Relaxed point defects in CaZnSe2Ba4O12 (R-3m)

Each is one defect in a periodic cell, named by the atoms that it adds and removes. Nearby atoms may have rearranged, and its site needn't be the most stable one. Unless it was free, the lattice is the bulk crystal's, which may come from another functional.

Se in place of one Ca atom (Ba12Ca2O36Se7Zn3, charge +2), loosely relaxed in r2SCAN:
60
Lattice="-8.5731 -4.9497 0 -8.5731 4.9497 0 -2.8577 -1.6499 -9.3662" pbc="T T T"
Ca -8.568 -1.653 -9.365
Ca -14.289 -1.649 -9.364
O -4.151 -0.895 -8.289
Ba -8.689 1.722 -8.208
Ba -11.413 -3.316 -8.146
O -6.938 -0.718 -8.054
Ba -14.248 1.652 -8.148
O -9.796 -5.638 -7.959
O -14.275 -3.533 -8.047
O -8.537 -3.441 -7.982
O -12.69 -0.779 -8.021
O -10.127 -0.756 -8.006
O -15.832 -0.704 -7.99
O -11.418 1.414 -7.986
Se -8.546 -4.919 -6.958
Se -11.423 -0.025 -6.981
Se -5.883 0.092 -6.897
O -13.022 -4.228 -6.001
O -5.709 -1.452 -6.005
O -7.255 -4.148 -5.87
Ba -2.855 -1.638 -5.92
O -17.123 -1.481 -5.876
O -11.418 -1.522 -5.9
O -12.76 0.75 -5.905
O -10.103 0.764 -5.878
O -7.11 0.799 -5.916
O -9.921 -4.134 -5.849
Ba -8.604 -1.657 -5.841
Ba -14.286 -1.627 -5.826
Zn -11.418 -3.259 -4.745
Zn -14.28 1.501 -4.738
Zn -8.625 1.755 -4.741
Ba -11.46 -0.026 -3.581
Ba -5.723 0.04 -3.562
Ba -8.575 -4.948 -3.519
O -12.931 -2.461 -3.51
O -4.286 -2.453 -3.512
O -14.26 -0.146 -3.478
O -8.571 -0.029 -3.476
O -7.015 2.504 -3.491
O -9.841 -2.375 -3.372
O -7.32 -2.381 -3.378
O -2.872 -0.196 -3.402
O -10.185 2.578 -3.4
Se -3.046 -1.749 -2.53
Se -8.57 -1.45 -2.499
Se -14.265 -1.68 -2.419
O -15.494 -0.965 -1.389
O -12.963 -0.949 -1.386
O -4.103 -0.945 -1.368
O -5.676 1.785 -1.386
O -11.438 1.874 -1.372
O -9.795 -0.937 -1.336
O -7.324 -0.946 -1.344
Ba -11.436 -3.3 -1.239
Ba -14.369 1.577 -1.166
Ba -8.558 1.75 -1.174
O -8.55 -3.435 -1.056
O -9.867 4.181 -1.057
Se -8.752 -4.84 -0.072

Se in place of one Ca atom (Ba12Ca2O36Se7Zn3, charge +5, atomic moments summing to 0.9 μB), loosely relaxed in r2SCAN:
60
Lattice="-8.5731 -4.9497 0 -8.5731 4.9497 0 -2.8577 -1.6499 -9.3662" pbc="T T T"
O -4.027 -0.935 -8.365
O -11.397 1.932 -8.365
Ba -11.396 -3.387 -8.192
Ba -5.717 -3.3 -8.184
Ba -8.632 1.725 -8.192
O -12.65 -0.687 -8.058
O -6.92 -0.714 -8.058
O -9.776 -5.644 -7.971
O -14.244 -3.545 -8.048
O -8.523 -3.442 -7.992
O -15.815 -0.71 -7.992
O -10.19 -0.664 -8.047
Se -8.537 -4.929 -6.975
Se -11.432 -0.205 -6.882
Se -5.894 0.101 -6.882
O -13.021 -4.247 -6.008
O -5.706 -1.462 -6.018
O -12.692 0.739 -6.017
O -10.188 0.747 -6.008
O -9.86 -4.154 -5.875
O -7.214 -4.163 -5.873
Ba -8.569 -1.688 -5.865
Ba -14.321 -1.627 -5.865
O -11.428 -1.619 -5.896
Ba -2.837 -1.638 -5.95
O -17.102 -1.513 -5.875
O -7.116 0.812 -5.896
Zn -5.767 -3.328 -4.759
Zn -11.37 -3.414 -4.747
Zn -8.64 1.76 -4.747
Ba -8.565 -4.944 -3.551
O -4.304 -2.485 -3.575
Ba -11.446 -0.007 -3.573
Ba -5.73 -0.009 -3.574
O -12.876 -2.491 -3.532
O -2.886 -0.207 -3.458
O -8.595 -0.005 -3.532
O -10.196 2.555 -3.458
O -9.829 -2.383 -3.387
O -7.322 -2.372 -3.4
O -14.289 -0.205 -3.4
O -6.979 2.578 -3.389
Se -3.067 -1.77 -2.587
Se -14.102 -1.764 -2.544
Se -8.58 -1.43 -2.545
O -9.808 -0.953 -1.369
O -4.119 -0.95 -1.428
O -13.056 -0.943 -1.38
O -7.345 -0.936 -1.38
O -11.456 1.86 -1.427
O -5.731 1.884 -1.369
Ba -11.392 -3.329 -1.221
Ba -5.782 -3.338 -1.153
Ba -8.579 1.698 -1.222
O -1.362 -0.785 -1.142
O -8.527 -3.518 -0.961
O -15.884 -0.676 -0.963
Se -0.167 -0.097 -0.169
Ca -11.427 -0.003 -0.018
Ca -5.717 0.005 -0.018

Se in place of one Zn atom (Ba12Ca3O36Se7Zn2, charge +4), loosely relaxed in r2SCAN:
60
Lattice="-8.5731 -4.9497 0 -8.5731 4.9497 0 -2.8577 -1.6499 -9.3662" pbc="T T T"
Ca -11.431 3.291 -9.362
Ca -14.354 -1.587 -9.325
O -9.916 -5.722 -8.077
Ba -11.474 -3.307 -8.118
O -10.077 -0.785 -8.118
O -6.991 -0.675 -8.078
O -4.427 -0.65 -8.077
Ba -8.539 1.621 -8.133
O -14.297 -3.417 -8.019
Ba -5.701 -3.265 -8.041
O -15.907 -0.693 -7.96
O -12.671 -0.696 -7.997
O -11.426 1.434 -7.984
O -8.569 -3.518 -7.949
Se -8.734 -5.034 -7.074
Se -11.258 -0.09 -7.112
Se -5.719 0.048 -7.035
O -11.432 -1.435 -5.954
O -5.702 -1.347 -5.997
O -10.147 0.742 -5.953
O -9.85 -4.206 -5.922
O -12.914 -4.085 -5.909
O -17.138 -1.443 -5.925
O -7.088 0.84 -5.913
Ba -14.28 -1.656 -5.806
Ba -8.5 -1.662 -5.794
Ba -2.935 -1.672 -5.794
O -6.951 -3.959 -5.729
O -13.066 0.999 -5.715
Zn -11.465 -3.351 -4.717
Zn -8.526 1.639 -4.743
Se -14.296 1.479 -4.563
O -6.948 -2.552 -3.699
O -4.494 -2.557 -3.678
Ba -8.554 -4.939 -3.575
Ba -5.72 -0.06 -3.603
Ba -11.463 0.008 -3.586
O -14.302 0.081 -3.578
O -13.017 -2.394 -3.401
O -9.889 -2.396 -3.432
O -8.592 -0.209 -3.408
O -2.855 -0.217 -3.422
O -10.137 2.535 -3.447
O -6.996 2.537 -3.407
Se -14.29 -1.851 -2.255
Se -8.753 -1.578 -2.265
Se -11.269 3.357 -2.285
O -8.58 -3.112 -1.417
O -15.536 -0.96 -1.365
O -7.347 -0.966 -1.38
O -4.091 -0.98 -1.399
O -13.056 -0.948 -1.351
O -11.439 1.829 -1.423
Ba -5.729 -3.308 -1.27
O -9.943 -0.895 -1.253
O -5.722 1.712 -1.266
O -10.078 4.035 -1.284
Ba -11.445 -3.313 -1.18
Ba -8.565 1.627 -1.229
Ca -5.654 -0.118 -0.003

Se in place of one Zn atom (Ba12Ca3O36Se7Zn2, charge +2), loosely relaxed in r2SCAN:
60
Lattice="-8.5731 -4.9497 0 -8.5731 4.9497 0 -2.8577 -1.6499 -9.3662" pbc="T T T"
Ca -8.516 -1.739 -9.363
Ca -14.299 -1.625 -9.361
Ca -19.966 -1.64 -9.334
O -8.609 -3.533 -8.061
Ba -11.429 -3.333 -8.149
Ba -5.723 -3.29 -8.062
O -15.904 -0.786 -8.058
O -10.082 -0.773 -8.11
O -6.969 -0.693 -8.077
O -4.41 -0.688 -8.052
Ba -8.525 1.649 -8.115
O -14.262 -3.441 -8.04
O -18.435 -0.784 -8.015
O -12.676 -0.702 -8.008
O -11.435 1.435 -7.991
Se -11.274 -0.088 -7.108
Se -17.171 -0.042 -7.006
Se -5.696 0.037 -7.022
O -11.439 -1.449 -5.966
O -5.71 -1.379 -5.98
O -15.94 0.683 -5.982
O -10.168 0.725 -5.958
O -9.933 -4.217 -5.931
O -12.93 -4.113 -5.897
O -17.173 -1.6 -5.897
O -7.037 0.812 -5.941
Ba -14.295 -1.67 -5.821
Ba -8.507 -1.689 -5.794
Ba -2.846 -1.629 -5.809
O -13 0.906 -5.75
Zn -11.374 -3.333 -4.738
Zn -8.518 1.615 -4.744
Se -14.112 1.549 -4.599
Ba -8.553 -4.923 -3.587
O -4.435 -2.53 -3.593
Ba -11.385 -0.032 -3.556
Ba -5.728 -0.034 -3.592
O -14.321 0.151 -3.609
O -9.987 -2.407 -3.464
O -8.613 -0.045 -3.466
O -13.025 -2.371 -3.42
O -7.397 -2.33 -3.405
O -2.867 -0.201 -3.393
O -10.175 2.554 -3.405
O -6.981 2.58 -3.406
Se -14.275 -1.82 -2.267
Se -8.603 -1.632 -2.348
Se -11.277 3.367 -2.261
O -4.095 -0.967 -1.369
O -15.518 -0.934 -1.365
O -13.036 -0.928 -1.367
O -11.434 1.849 -1.364
O -8.623 -3.106 -1.313
O -9.882 -0.891 -1.346
O -7.34 -0.884 -1.312
O -5.706 1.744 -1.275
O -10.083 4.052 -1.254
Ba -11.391 -3.28 -1.198
Ba -5.743 -3.306 -1.198
Ba -8.56 1.602 -1.248

Se in place of one Zn atom (Ba12Ca3O36Se7Zn2, charge +5, atomic moments summing to 0.9 μB), loosely relaxed in r2SCAN:
60
Lattice="-8.5731 -4.9497 0 -8.5731 4.9497 0 -2.8577 -1.6499 -9.3662" pbc="T T T"
Ca -11.429 3.292 -9.361
Ca -14.354 -1.588 -9.316
O -9.913 -5.72 -8.083
Ba -11.475 -3.306 -8.119
Ba -5.699 -3.245 -8.085
O -10.081 -0.787 -8.119
O -6.99 -0.681 -8.073
O -4.427 -0.652 -8.074
Ba -8.542 1.622 -8.133
O -14.298 -3.425 -8.014
O -12.687 -0.686 -7.976
O -11.43 1.436 -7.977
O -8.563 -3.517 -7.943
O -15.894 -0.68 -7.937
Se -8.738 -5.036 -7.077
Se -11.259 -0.093 -7.115
Se -5.72 0.043 -7.036
O -11.437 -1.434 -5.951
O -5.7 -1.35 -5.994
O -9.828 -4.199 -5.916
O -12.915 -4.089 -5.908
O -17.137 -1.44 -5.924
O -10.166 0.742 -5.944
O -7.084 0.836 -5.918
Ba -14.284 -1.69 -5.804
Ba -8.519 -1.63 -5.817
Ba -2.915 -1.639 -5.814
O -6.928 -3.935 -5.72
O -13.077 1.015 -5.708
Zn -11.461 -3.34 -4.7
Zn -8.529 1.647 -4.747
Se -14.286 1.463 -4.556
O -6.93 -2.549 -3.746
O -4.51 -2.55 -3.714
Ba -17.144 -0.017 -3.564
Ba -11.44 -0.019 -3.562
Ba -5.722 -0.024 -3.614
O -14.298 0.089 -3.577
O -10.156 2.531 -3.451
O -13.02 -2.394 -3.398
O -9.876 -2.401 -3.439
O -8.589 -0.218 -3.409
O -2.855 -0.219 -3.423
O -6.997 2.535 -3.403
Se -8.76 -1.576 -2.257
Se -11.266 3.36 -2.281
Se -14.291 -1.86 -2.245
O -8.572 -3.117 -1.431
O -15.536 -0.961 -1.368
O -7.336 -0.984 -1.397
O -4.103 -0.99 -1.418
O -11.447 1.829 -1.43
O -13.06 -0.949 -1.349
O -5.724 1.708 -1.259
O -10.079 4.034 -1.279
Ba -11.446 -3.309 -1.176
O -9.943 -0.897 -1.244
Ba -14.3 1.623 -1.226
Ba -8.566 1.617 -1.223
Ca -5.661 -0.126 -0.009
